Relaxed structures from a DFT study of the aqueous cleavage of the Y-O bond of YCl2(H2O)-OY(OH)2(H2O) (a cluster model of Y2O3) by acid hydrolysis with H3O⁺; 3 further explicit waters, hydrolysis

They can include metastable forms and fragments. Learned potentials proposed many of the starting structures.

The reactants' complex (2 Cl, 15 H, 9 O and 2 Y atoms, charge +1, singlet), relaxed in B3LYP-D4 in a continuum of water:
28
pbc="F F F"
O -2.202 0.791 -0.649
Y -0.87 -0.945 -0.528
O -1.899 -2.062 1.373
O 0.452 -0.393 -2.188
O 0.469 -0.049 1.039
Y 1.223 2.058 1.008
O 0.231 -3.114 -0.55
Cl 2.471 4.355 0.58
Cl 0.626 2.511 3.539
O -2.525 -2.276 -1.676
O 1.79 1.551 -1.21
O 3.32 1.104 1.654
O -0.856 2.735 0.254
H -0.936 3.499 -0.337
H -2.772 -2.471 1.263
H 1.021 -1.013 -2.665
H 3.314 0.192 1.989
H 0.243 -3.662 0.251
H 1.125 -3.173 -0.923
H -1.936 -1.59 2.22
H 0.584 -0.548 1.861
H -3.146 -1.837 -2.28
H 1.889 2.255 -1.868
H 1.284 0.775 -1.664
H -2.248 -3.089 -2.128
H 3.956 1.585 2.207
H -1.464 1.98 -0.13
H -3.145 0.833 -0.441

The products' complex (2 Cl, 15 H, 9 O and 2 Y atoms, charge +1, singlet), relaxed in B3LYP-D4 in a continuum of water:
28
pbc="F F F"
O -1.075 2.028 0.991
Y -2.334 0.193 0.224
O -1.116 -0.735 2.039
O -4.091 1.226 -0.289
O -1.078 -0.266 -1.499
Y 2.392 0.205 0.2
O 1.071 1.237 -1.474
Cl 3.847 2.387 0.326
Cl 3.897 -1.395 1.632
O -3.485 -1.863 0.495
O 3.696 -0.584 -1.683
O 0.956 -1.576 -0.444
O 1.03 0.75 1.841
H -0.894 2.747 0.366
H -0.213 -0.278 2.066
H -4.921 1.601 0.026
H 0.14 -1.226 -0.918
H 0.872 2.183 -1.403
H 0.187 0.758 -1.572
H -0.95 -1.69 2.031
H -1.413 -0.505 -2.375
H -3.003 -2.686 0.676
H 3.53 -0.183 -2.552
H 4.659 -0.697 -1.626
H -4.225 -2.103 -0.086
H 1.328 -2.274 -1.004
H 1.375 1.063 2.689
H -0.181 1.685 1.322
